Relaxed crystal structures

SrAu5 (P6/mmm), relaxed in r2SCAN:
{"group": "P6/mmm", "cell": {"a": 5.662, "c": 4.607}, "sites": [["Sr", "1a", 0, 0, 0], ["Au", "2c", "1/3", "2/3", 0], ["Au", "3g", 0.5, 0, 0.5]]}

SrAg5 (P6/mmm), relaxed in PBE:
{"group": "P6/mmm", "cell": {"a": 5.761, "c": 4.661}, "sites": [["Sr", "1a", 0, 0, 0], ["Ag", "2c", "1/3", "2/3", 0], ["Ag", "3g", 0.5, 0, 0.5]]}

SrAu5 (F-43m), relaxed in r2SCAN:
{"group": "F-43m", "cell": {"a": 7.895}, "sites": [["Sr", "4a", 0, 0, 0], ["Au", "4c", 0.25, 0.25, 0.25], ["Au", "16e", 0.6245, 0.6245, 0.6245]]}

NaSrAu4 (F-43m), relaxed in r2SCAN:
{"group": "F-43m", "cell": {"a": 8.015}, "sites": [["Sr", "4a", 0, 0, 0], ["Na", "4c", 0.25, 0.25, 0.25], ["Au", "16e", 0.6244, 0.6244, 0.6244]]}

Li3SrAg2 (P6/mmm), relaxed in r2SCAN:
{"group": "P6/mmm", "cell": {"a": 5.745, "c": 4.625}, "sites": [["Sr", "1a", 0, 0, 0], ["Ag", "2c", "1/3", "2/3", 0], ["Li", "3g", 0.5, 0, 0.5]]}

SrAgAu4 (F-43m), relaxed in r2SCAN:
{"group": "F-43m", "cell": {"a": 7.907}, "sites": [["Sr", "4a", 0, 0, 0], ["Ag", "4c", 0.25, 0.25, 0.25], ["Au", "16e", 0.6244, 0.6244, 0.6244]]}
